Zr2Ru3Sn (P-3m1)

This crystal was modelled from Sc2Ru3Sn (P-3m1; itself a constructed crystal) by replacing Sc by Zr.

r2SCAN: meta-GGA DFT (our DFT code), gave the structure
HSE06: hybrid DFT (our DFT code), relaxed for itself
PBEsol: plane-wave DFT (our DFT code), relaxed for itself
HISS+SOC: hybrid DFT (our DFT code), at the r2SCAN geometry

Computing times, on virtual CPUs of a shared AMD EPYC server
Method | k-points | One run
r2SCAN (our DFT code) | 10×10×7 | 54 s on 1 CPU
r2SCAN (VASP) | 10×10×7 | not given
PBEsol (our DFT code) | 10×10×7 | 32 s on 1 CPU
r2SCAN-L (VASP) | 10×10×7 | not given
HISS+SOC (our DFT code) | 10×10×7 | 2.5 min on 16 CPUs
HSE06 (our DFT code) | 10×10×7 | 50 s on 8 CPUs
RPA@r2SCAN (VASP) | n/a | not given
One run is the wall time to compute the 6-atom cell from scratch, at fixed geometry with those k-points, plus any analysis of its bands, orbitals and charges, which differs between methods. The RPA's time for a cell covers about twenty starts of its program, on the primitive cell and several k-meshes, which count as one run.

HISS is a doubly range-separated hybrid on PBE, with exact exchange only at middle range.

The crystal is trigonal (P-3m1). Its primitive cell in fractional coordinates:
a, b, c = 4.567, 4.567, 5.614 Å; α, β, γ = 90°, 90°, 120°
Zr 0.3333 0.6667 0.1775
Zr 0.6667 0.3333 0.8225
Ru 0 0 0
Ru 0.3333 0.6667 0.6773
Ru 0.6667 0.3333 0.3227
Sn 0 0 0.5

At 0 K, PBEsol finds no imaginary vibration at the zone centre. The RPA's numerical error is about 5 meV per atom in a crystal with a clear gap and 15 in one without, or at times three times that, so it doesn't resolve smaller differences. In RPA@r2SCAN (VASP), at the r2SCAN geometry, this crystal's formation energy from the elements is −0.690 eV/atom.

Band gap (eV): r2SCAN gives 0.27, HSE06 gives 0.75, PBEsol gives 0.06, HISS+SOC gives 1.21
Formation energy (eV/atom): r2SCAN gives −0.687, HSE06 gives −0.874, PBEsol gives −0.617
Volume per atom (Å³): r2SCAN gives 16.90, HSE06 gives 16.69, PBEsol gives 16.56
Bulk modulus (GPa): PBEsol gives 208
Harmonic-mean electron mass (m_e): HSE06 gives 0.342
Harmonic-mean hole mass (m_e): HSE06 gives 0.20
Shear modulus (GPa): PBEsol gives 101
Debye temperature from elasticity (K): PBEsol gives 413
Highest TO phonon at Γ (cm⁻¹): PBEsol gives 219

The r2SCAN gap is so narrow that the bands may be crossed or inverted.